Relaxed point defects in Cs2MoO4 (Pnma)

Each is one defect in a periodic cell, named by the atoms that it adds and removes. Nearby atoms may have rearranged, and its site needn't be the most stable one. Unless it was free, the lattice is the bulk crystal's, which may come from another functional.

Tc in place of one Mo atom (Cs16Mo7O32Tc, charge +1), relaxed in r2SCAN+rVV10:
56
Lattice="8.4628 -6.4282 0 8.4628 6.4282 0 0 0 11.4811" pbc="T T T"
O 10.216 -1.632 0.779
O 10.216 4.845 0.777
Cs 9.85 -4.822 0.895
Mo 6.14 1.61 0.926
Mo 14.663 1.608 0.932
O 4.375 1.61 1.018
Cs 9.894 1.607 0.988
O 12.899 1.606 1.019
O 6.834 -3.372 1.727
O 6.775 0.163 1.722
O 15.3 0.162 1.727
O 6.777 3.056 1.721
Cs 4.367 -1.652 2.304
Cs 12.829 -1.561 2.305
Cs 8.563 -1.529 3.368
Cs 8.564 4.747 3.368
O 11.003 -3.417 4.085
O 2.545 0.219 4.061
O 11.052 0.156 4.066
O 11.052 3.059 4.067
Cs 5.743 1.607 4.71
O 8.642 1.607 4.733
Cs 14.041 1.608 4.727
O 8.683 -4.824 4.761
Tc 10.389 -4.821 4.846
Mo 10.405 1.607 4.843
O 5.974 -1.618 4.925
O 14.437 -1.596 4.923
O 2.441 1.593 6.48
O 10.934 1.606 6.537
Mo 6.522 -1.625 6.61
Mo 6.522 4.839 6.608
O 8.29 -1.659 6.675
O 8.29 4.87 6.674
Cs 2.799 -1.724 6.868
Cs 11.262 -1.496 6.867
O 5.872 -3.067 7.403
O 5.899 -0.17 7.403
O 14.335 -0.146 7.401
O 5.898 3.385 7.402
Cs 8.29 -4.821 8.137
Cs 8.329 1.607 8.095
Cs 4.153 1.608 9.151
Cs 12.603 1.607 9.189
O 10.143 -3.061 9.76
O 1.68 -0.155 9.758
O 10.133 -0.167 9.78
O 10.133 3.379 9.778
O 4.066 -1.606 10.496
Cs 7.041 -1.587 10.456
O 12.529 -1.608 10.497
Cs 7.041 4.804 10.453
Mo 2.302 -1.6 10.573
Mo 10.765 -1.616 10.574
O 6.746 -4.82 10.725
O 6.685 1.609 10.72

Tc in place of one Mo atom (Cs16Mo7O32Tc, charge -1), loosely relaxed in r2SCAN+rVV10:
56
Lattice="8.4628 -6.4282 0 8.4628 6.4282 0 0 0 11.4811" pbc="T T T"
O 10.172 -1.612 0.773
O 12.734 1.584 0.76
O 10.162 4.902 0.789
Mo 6.128 1.625 0.906
Mo 14.495 1.62 0.871
Cs 9.781 -4.793 1.032
O 4.362 1.611 0.986
Cs 9.825 1.621 1.067
O 6.553 -3.357 1.74
O 6.775 0.186 1.704
O 15.062 0.182 1.73
O 6.753 3.08 1.691
Cs 12.725 -1.677 2.418
Cs 4.256 -1.476 2.434
Cs 8.573 -1.714 3.414
Cs 8.557 4.902 3.424
O 10.986 3.001 3.911
O 8.801 -4.839 3.976
O 10.961 0.131 4.026
O 10.982 -3.209 4.277
O 2.46 -0.096 4.36
Cs 14.35 1.624 4.67
Tc 10.422 -4.847 4.781
Cs 5.574 1.633 4.811
Mo 10.399 1.606 4.823
O 8.632 1.625 4.861
O 5.964 -1.583 5.029
O 14.417 -1.579 5.051
O 2.665 1.612 6.458
O 11.037 1.66 6.478
Cs 11.31 -1.715 6.714
Mo 6.572 -1.586 6.695
O 8.336 -1.579 6.696
Mo 6.563 4.844 6.717
O 8.325 4.781 6.73
Cs 2.846 -1.513 6.778
O 6.008 -3.049 7.511
O 5.969 -0.154 7.543
O 14.496 -0.106 7.528
O 5.926 3.428 7.568
Cs 8.522 -4.794 7.976
Cs 8.406 1.641 8.075
Cs 4.093 1.622 9.123
Cs 12.589 1.625 9.08
O 10.118 -2.989 9.734
O 1.659 -0.188 9.731
O 10.133 -0.101 9.819
O 10.125 3.355 9.855
Cs 7.021 -1.604 10.507
O 12.519 -1.591 10.527
Cs 7.024 4.854 10.508
Mo 2.286 -1.595 10.599
O 4.052 -1.584 10.551
Mo 10.754 -1.571 10.579
O 6.744 -4.79 10.727
O 6.683 1.625 10.702

Tc in place of one Mo atom (Cs32Mo15O64Tc, atomic moments summing to 0.9 μB), loosely relaxed in r2SCAN+rVV10:
112
Lattice="-8.4628 0 11.4811 -8.4628 0 -11.4811 -8.4628 -12.8563 0" pbc="T T T"
Cs -15.547 -11.252 -10.443
O -10.128 -3.374 -9.796
Cs -12.575 -8.032 -9.133
Cs -8.331 -1.578 -8.096
O -14.363 -6.278 -7.428
O -14.308 -12.768 -7.301
O -14.291 -9.771 -7.336
O -16.675 -11.252 -7.072
Cs -11.281 -4.826 -6.767
Tc -14.96 -11.258 -6.661
O -8.309 -4.821 -6.717
Mo -15.008 -4.834 -6.636
O -10.941 -1.603 -6.551
O -10.933 -8.034 -6.53
O -14.452 -11.24 -4.968
O -14.466 -4.833 -4.947
Mo -10.394 -1.604 -4.866
O -17.092 -8.072 -4.807
Mo -10.394 -8.036 -4.841
O -8.628 -1.592 -4.809
Cs -14.106 -8.051 -4.727
Cs -14.116 -1.612 -4.721
Cs -5.644 -1.604 -4.717
O -19.49 -9.501 -4.077
O -11.034 -6.587 -4.051
O -11.022 -3.053 -4.069
O -11.021 -0.15 -4.076
O -11.032 -9.483 -4.048
Cs -17.033 -11.249 -3.408
Cs -17.049 -4.815 -3.395
Cs -8.589 -4.828 -3.395
Cs -21.284 -11.254 -2.355
Cs -12.824 -11.252 -2.356
Cs -12.816 -4.821 -2.35
O -15.275 -9.484 -1.691
O -15.272 -6.586 -1.689
O -6.804 -6.59 -1.685
O -15.268 -3.054 -1.684
O -6.811 -3.059 -1.688
O -15.271 -0.155 -1.684
O -6.813 -0.161 -1.691
O -21.326 -8.036 -0.985
Cs -18.354 -8.033 -1.023
O -12.871 -8.037 -0.98
Cs -9.896 -8.042 -1.006
O -12.864 -1.607 -0.985
Cs -9.892 -1.612 -1.026
O -4.409 -1.607 -0.98
Mo -14.636 -8.036 -0.9
Mo -6.165 -8.039 -0.898
Mo -14.629 -1.604 -0.897
Mo -6.173 -1.609 -0.899
O -18.7 -11.251 -0.802
O -10.255 -11.245 -0.766
O -18.689 -4.82 -0.795
O -10.226 -4.827 -0.792
O -15.179 -8.033 0.787
O -6.704 -8.043 0.791
O -15.167 -1.602 0.792
O -6.717 -1.611 0.788
Mo -19.246 -11.252 0.886
Mo -10.818 -11.253 0.918
Mo -19.228 -4.822 0.894
Mo -10.765 -4.826 0.897
O -21.01 -11.252 0.972
Cs -15.535 -11.251 1.026
O -12.582 -11.262 0.987
Cs -15.512 -4.815 1.031
O -12.53 -4.825 0.983
Cs -7.049 -4.83 1.03
O -4.067 -4.824 0.98
O -18.604 -12.699 1.677
O -10.189 -12.701 1.714
O -18.604 -9.805 1.677
O -10.198 -9.805 1.722
O -18.589 -6.271 1.684
O -10.127 -6.274 1.689
O -10.127 -3.376 1.686
Cs -12.6 -8.022 2.351
Cs -12.579 -1.615 2.351
Cs -4.136 -1.629 2.352
Cs -8.327 -8.075 3.384
Cs -16.812 -8.042 3.396
Cs -8.348 -1.607 3.396
O -14.359 -12.702 4.064
O -14.359 -9.802 4.065
O -14.37 -6.269 4.06
O -14.363 -3.375 4.055
O -5.908 -3.384 4.057
Cs -19.74 -11.251 4.723
Cs -11.252 -11.255 4.678
Cs -11.282 -4.824 4.716
O -16.76 -11.253 4.761
Mo -15.007 -4.819 4.847
O -8.309 -4.832 4.763
Mo -14.995 -11.252 4.853
O -10.94 -8.049 4.931
O -10.932 -1.612 4.95
O -14.46 -11.252 6.544
O -14.466 -4.82 6.536
Mo -10.396 -8.048 6.617
Mo -10.394 -1.609 6.639
O -17.092 -8.037 6.725
O -8.629 -1.607 6.723
Cs -14.116 -8.037 6.763
O -11.017 -6.597 7.415
O -11.033 -3.058 7.428
O -11.032 -0.163 7.433
Cs -17.055 -11.251 8.088
Cs -12.817 -4.824 9.131
O -15.27 -9.489 9.798
Cs -9.895 -1.601 10.472

Tc in place of one Mo atom (Cs16Mo7O32Tc, charge +1), relaxed in HSE06:
56
Lattice="8.4628 -6.4282 0 8.4628 6.4282 0 0 0 11.4811" pbc="T T T"
O 10.236 -1.634 0.778
O 10.237 4.847 0.777
Cs 9.87 -4.823 0.859
Mo 6.126 1.609 0.915
Mo 14.655 1.607 0.923
O 4.378 1.609 1.015
Cs 9.917 1.608 0.976
O 12.908 1.605 1.012
O 6.826 -3.389 1.712
O 6.76 0.177 1.702
O 15.292 0.178 1.713
O 6.759 3.042 1.7
Cs 4.371 -1.66 2.32
Cs 12.832 -1.551 2.32
Cs 8.546 -1.517 3.334
Cs 8.547 4.731 3.334
O 10.991 -3.431 4.102
O 2.532 0.231 4.08
O 11.037 0.166 4.083
O 11.039 3.047 4.084
Cs 5.782 1.607 4.714
O 8.653 1.608 4.741
Cs 14.044 1.608 4.731
O 8.697 -4.823 4.768
Tc 10.384 -4.822 4.852
O 5.99 -1.617 4.929
O 14.452 -1.595 4.927
Mo 10.398 1.607 4.851
O 2.425 1.594 6.472
O 10.908 1.606 6.535
Mo 6.531 -1.627 6.601
Mo 6.53 4.841 6.599
O 8.282 -1.668 6.661
O 8.281 4.879 6.659
Cs 2.775 -1.736 6.866
Cs 11.239 -1.481 6.866
O 5.883 -3.056 7.385
O 5.917 -0.183 7.386
O 14.348 -0.157 7.383
O 5.913 3.399 7.385
Cs 8.34 1.609 8.13
Cs 8.292 -4.82 8.175
Cs 4.167 1.606 9.138
Cs 12.602 1.605 9.165
O 10.161 -3.048 9.775
O 1.695 -0.167 9.773
O 10.144 -0.182 9.802
O 10.146 3.395 9.8
O 4.06 -1.605 10.508
Cs 7.018 -1.588 10.472
O 12.522 -1.607 10.509
Cs 7.017 4.805 10.473
Mo 2.313 -1.597 10.585
Mo 10.776 -1.617 10.586
O 6.725 -4.819 10.728
O 6.664 1.608 10.723

Tc in place of one Mo atom (Cs16Mo7O32Tc, atomic moments summing to 0.9 μB), loosely relaxed in HSE06:
56
Lattice="8.4628 -6.4282 0 8.4628 6.4282 0 0 0 11.4811" pbc="T T T"
O 10.189 -1.62 0.775
O 10.191 4.886 0.775
Mo 6.137 1.619 0.918
O 12.828 1.597 0.869
Mo 14.576 1.615 0.901
Cs 9.857 -4.801 1.021
O 4.388 1.61 0.989
Cs 9.884 1.626 1.013
O 6.676 -3.378 1.735
O 6.768 0.19 1.712
O 15.165 0.184 1.722
O 6.754 3.056 1.711
Cs 4.303 -1.574 2.379
Cs 12.767 -1.603 2.376
Cs 8.555 -1.645 3.39
Cs 8.559 4.868 3.389
O 10.975 3.015 3.985
O 10.966 0.154 4.06
O 11.084 -3.35 4.166
O 2.601 0.117 4.205
O 8.72 -4.811 4.436
Cs 5.672 1.623 4.745
Cs 14.168 1.625 4.727
Tc 10.417 -4.817 4.841
O 8.628 1.614 4.842
Mo 10.376 1.608 4.842
O 5.958 -1.594 4.99
O 14.423 -1.579 4.984
O 2.44 1.629 6.523
O 10.98 1.644 6.494
Mo 6.546 -1.599 6.645
Mo 6.545 4.847 6.641
O 8.295 -1.641 6.659
Cs 11.255 -1.61 6.744
O 8.295 4.854 6.658
Cs 2.792 -1.592 6.755
O 14.411 -0.143 7.446
O 5.925 -3.023 7.455
O 5.97 -0.156 7.459
O 5.942 3.417 7.456
Cs 8.36 -4.797 8.125
Cs 8.383 1.634 8.106
Cs 4.136 1.621 9.113
Cs 12.597 1.618 9.127
O 10.15 -3.025 9.778
O 1.689 -0.164 9.763
O 10.142 -0.159 9.806
O 10.145 3.399 9.822
O 4.047 -1.584 10.549
Cs 7.003 -1.585 10.498
O 12.508 -1.597 10.545
Cs 7.002 4.825 10.496
Mo 2.299 -1.581 10.594
Mo 10.76 -1.598 10.593
O 6.752 -4.8 10.743
O 6.69 1.621 10.731

Tc in place of one Mo atom (Cs16Mo7O32Tc, charge -1), loosely relaxed in HSE06:
56
Lattice="8.4628 -6.4282 0 8.4628 6.4282 0 0 0 11.4811" pbc="T T T"
O 10.19 -1.611 0.772
O 12.738 1.586 0.757
O 10.185 4.895 0.786
Mo 6.12 1.624 0.897
Mo 14.481 1.617 0.865
O 4.371 1.61 0.977
Cs 9.802 -4.797 1.083
Cs 9.846 1.621 1.054
O 6.537 -3.367 1.714
O 6.765 0.198 1.686
O 15.043 0.185 1.704
O 6.741 3.066 1.676
Cs 12.717 -1.681 2.448
Cs 4.248 -1.475 2.464
Cs 8.576 -1.736 3.406
Cs 8.568 4.931 3.413
O 10.973 2.985 3.929
O 8.798 -4.832 4.021
O 10.946 0.145 4.043
O 10.986 -3.22 4.274
O 2.47 -0.07 4.351
Cs 14.378 1.623 4.667
Tc 10.423 -4.84 4.779
Cs 5.557 1.63 4.834
Mo 10.382 1.605 4.831
O 8.632 1.627 4.867
O 5.984 -1.585 5.036
O 14.441 -1.579 5.055
O 2.624 1.615 6.458
O 11.018 1.657 6.472
Cs 11.283 -1.737 6.679
Mo 6.587 -1.585 6.688
O 8.331 -1.575 6.693
Cs 2.819 -1.488 6.741
Mo 6.577 4.841 6.709
O 8.32 4.779 6.725
O 6.021 -3.037 7.488
O 5.987 -0.165 7.525
O 14.509 -0.118 7.504
O 5.94 3.439 7.547
Cs 8.527 -4.794 8.001
Cs 8.411 1.643 8.094
Cs 4.094 1.62 9.08
Cs 12.607 1.625 9.059
O 10.129 -2.979 9.765
O 1.67 -0.198 9.759
O 10.147 -0.113 9.833
O 10.143 3.366 9.867
Cs 6.996 -1.603 10.506
O 12.508 -1.589 10.536
Cs 7 4.851 10.509
Mo 2.296 -1.598 10.607
O 4.044 -1.585 10.559
Mo 10.761 -1.568 10.59
O 6.73 -4.793 10.736
O 6.661 1.623 10.705
